Relaxed structures from a DFT study of NO adsorbed on Ru(0001), with a quarter layer of O in hcp hollows (2×2)

They can include metastable forms and reference structures, such as a clean host or a free molecule. Learned potentials proposed many of the starting structures, and made any amorphous part.

A slab (NO5Ru64), relaxed in rev-vdW-DF2 with the first 32 atoms held:
70
Lattice="10.8452 0 0 -5.4226 9.3922 0 0 0 24.1272" pbc="T T F"
Ru 0 1.565 5.027
Ru 2.711 1.565 5.027
Ru 5.423 1.565 5.027
Ru 8.134 1.565 5.027
Ru -1.356 3.914 5.027
Ru 1.356 3.914 5.027
Ru 4.066 3.914 5.027
Ru 6.779 3.914 5.027
Ru -2.711 6.262 5.027
Ru 0 6.262 5.027
Ru 2.711 6.262 5.027
Ru 5.423 6.262 5.027
Ru -4.066 8.609 5.027
Ru -1.356 8.609 5.027
Ru 1.356 8.609 5.027
Ru 4.066 8.609 5.027
Ru 1.356 0.783 7.164
Ru 4.066 0.783 7.164
Ru 6.779 0.783 7.164
Ru 9.49 0.783 7.164
Ru 0 3.131 7.164
Ru 2.711 3.131 7.164
Ru 5.423 3.131 7.164
Ru 8.134 3.131 7.164
Ru -1.356 5.479 7.164
Ru 1.356 5.479 7.164
Ru 4.066 5.479 7.164
Ru 6.779 5.479 7.164
Ru -2.711 7.827 7.164
Ru 0 7.827 7.164
Ru 2.711 7.827 7.164
Ru 5.423 7.827 7.164
Ru 2.713 1.54 9.322
Ru 8.141 1.539 9.32
Ru 0.007 1.555 9.264
Ru 5.429 1.562 9.265
Ru -1.33 3.924 9.314
Ru 1.334 3.926 9.313
Ru 4.09 3.925 9.321
Ru 6.757 3.928 9.318
Ru 0.003 6.234 9.314
Ru 5.424 6.248 9.303
Ru -2.711 6.261 9.264
Ru 2.724 6.262 9.264
Ru -4.054 8.616 9.304
Ru -1.379 8.62 9.318
Ru 1.382 8.617 9.32
Ru 4.058 8.615 9.299
Ru 2.713 3.13 11.326
Ru 8.134 3.131 11.324
Ru 0 7.827 11.324
Ru 1.447 0.749 11.417
Ru 3.995 0.741 11.417
Ru 6.861 0.735 11.416
Ru 9.41 0.753 11.413
Ru 0 3.221 11.414
Ru 5.423 3.214 11.417
Ru -1.269 5.429 11.415
Ru 1.277 5.434 11.414
Ru 4.142 5.417 11.417
Ru 6.711 5.423 11.413
Ru -2.696 7.913 11.413
Ru 2.697 7.911 11.413
Ru 5.423 7.827 11.613
O 0.007 1.578 12.549
O 2.704 6.25 12.548
O -2.691 6.25 12.547
O 5.431 1.561 12.558
N 5.433 7.827 13.374
O 5.44 7.83 14.539

A slab (NO5Ru64), relaxed in vdW-DF2 with the first 32 atoms held:
70
Lattice="11.1785 0 0 -5.5893 9.6809 0 0 0 24.8688" pbc="T T F"
Ru 0 1.613 5.181
Ru 2.795 1.613 5.181
Ru 5.589 1.613 5.181
Ru 8.384 1.613 5.181
Ru -1.398 4.034 5.181
Ru 1.398 4.034 5.181
Ru 4.191 4.034 5.181
Ru 6.987 4.034 5.181
Ru -2.795 6.455 5.181
Ru 0 6.455 5.181
Ru 2.795 6.455 5.181
Ru 5.589 6.455 5.181
Ru -4.191 8.874 5.181
Ru -1.398 8.874 5.181
Ru 1.398 8.874 5.181
Ru 4.191 8.874 5.181
Ru 1.398 0.807 7.384
Ru 4.191 0.807 7.384
Ru 6.987 0.807 7.384
Ru 9.782 0.807 7.384
Ru 0 3.227 7.384
Ru 2.795 3.227 7.384
Ru 5.589 3.227 7.384
Ru 8.384 3.227 7.384
Ru -1.398 5.647 7.384
Ru 1.398 5.647 7.384
Ru 4.191 5.647 7.384
Ru 6.987 5.647 7.384
Ru -2.795 8.068 7.384
Ru 0 8.068 7.384
Ru 2.795 8.068 7.384
Ru 5.589 8.068 7.384
Ru 0.006 1.602 9.54
Ru 5.595 1.61 9.54
Ru -2.796 6.455 9.541
Ru 2.807 6.455 9.54
Ru 2.796 1.582 9.611
Ru 8.391 1.581 9.609
Ru -1.366 4.047 9.603
Ru 1.371 4.049 9.6
Ru 4.22 4.048 9.61
Ru 6.961 4.053 9.605
Ru 0.004 6.421 9.603
Ru 5.591 6.441 9.594
Ru -4.18 8.879 9.595
Ru -1.426 8.887 9.606
Ru 1.429 8.884 9.609
Ru 4.184 8.879 9.588
Ru 2.796 3.226 11.665
Ru 8.384 3.227 11.663
Ru 0 8.068 11.663
Ru 1.503 0.766 11.772
Ru 4.107 0.757 11.77
Ru 7.083 0.751 11.769
Ru 9.687 0.77 11.767
Ru 0 3.334 11.768
Ru 5.59 3.326 11.77
Ru -1.296 5.589 11.769
Ru 1.305 5.594 11.768
Ru 4.281 5.576 11.772
Ru 6.906 5.582 11.767
Ru -2.778 8.17 11.767
Ru 2.78 8.168 11.767
Ru 5.59 8.067 12.016
O 0.007 1.628 12.888
O 5.598 1.609 12.899
O -2.772 6.441 12.887
O 2.785 6.441 12.888
N 5.594 8.064 13.806
O 5.594 8.062 14.98

A slab (NO5Ru64), relaxed in RPBE with the first 32 atoms held:
70
Lattice="10.939 0 0 -5.4695 9.4735 0 0 0 24.336" pbc="T T F"
Ru 0 1.579 5.07
Ru 2.735 1.579 5.07
Ru 5.47 1.579 5.07
Ru 8.204 1.579 5.07
Ru -1.368 3.947 5.07
Ru 1.368 3.947 5.07
Ru 4.102 3.947 5.07
Ru 6.837 3.947 5.07
Ru -2.735 6.316 5.07
Ru 0 6.316 5.07
Ru 2.735 6.316 5.07
Ru 5.469 6.316 5.07
Ru -4.102 8.684 5.07
Ru -1.368 8.684 5.07
Ru 1.368 8.684 5.07
Ru 4.102 8.684 5.07
Ru 1.368 0.79 7.226
Ru 4.102 0.79 7.226
Ru 6.837 0.79 7.226
Ru 9.572 0.79 7.226
Ru 0 3.158 7.226
Ru 2.735 3.158 7.226
Ru 5.469 3.158 7.226
Ru 8.204 3.158 7.226
Ru -1.368 5.526 7.226
Ru 1.368 5.526 7.226
Ru 4.102 5.526 7.226
Ru 6.837 5.526 7.226
Ru -2.735 7.895 7.226
Ru 0 7.895 7.226
Ru 2.735 7.895 7.226
Ru 5.47 7.895 7.226
Ru 0.006 1.567 9.34
Ru 5.476 1.575 9.34
Ru -2.735 6.316 9.34
Ru 2.748 6.316 9.339
Ru 8.211 1.55 9.403
Ru 2.737 1.551 9.404
Ru -1.34 3.959 9.396
Ru 1.343 3.961 9.394
Ru 4.128 3.96 9.404
Ru 6.814 3.964 9.401
Ru 0.003 6.286 9.395
Ru 5.471 6.303 9.387
Ru -4.09 8.69 9.387
Ru -1.393 8.696 9.401
Ru 1.396 8.693 9.403
Ru 4.094 8.689 9.383
Ru 2.736 3.157 11.417
Ru 8.204 3.158 11.415
Ru 0 7.895 11.415
Ru 4.029 0.747 11.514
Ru 6.921 0.741 11.512
Ru 1.459 0.756 11.516
Ru 9.491 0.759 11.511
Ru 5.47 3.244 11.514
Ru 0 3.252 11.509
Ru -1.279 5.475 11.51
Ru 1.286 5.48 11.509
Ru 4.177 5.465 11.516
Ru 6.769 5.47 11.512
Ru -2.72 7.982 11.512
Ru 2.721 7.98 11.511
Ru 5.47 7.895 11.752
O 0.006 1.6 12.655
O 5.477 1.575 12.666
O -2.708 6.3 12.654
O 2.721 6.3 12.655
N 5.476 7.89 13.514
O 5.478 7.887 14.686
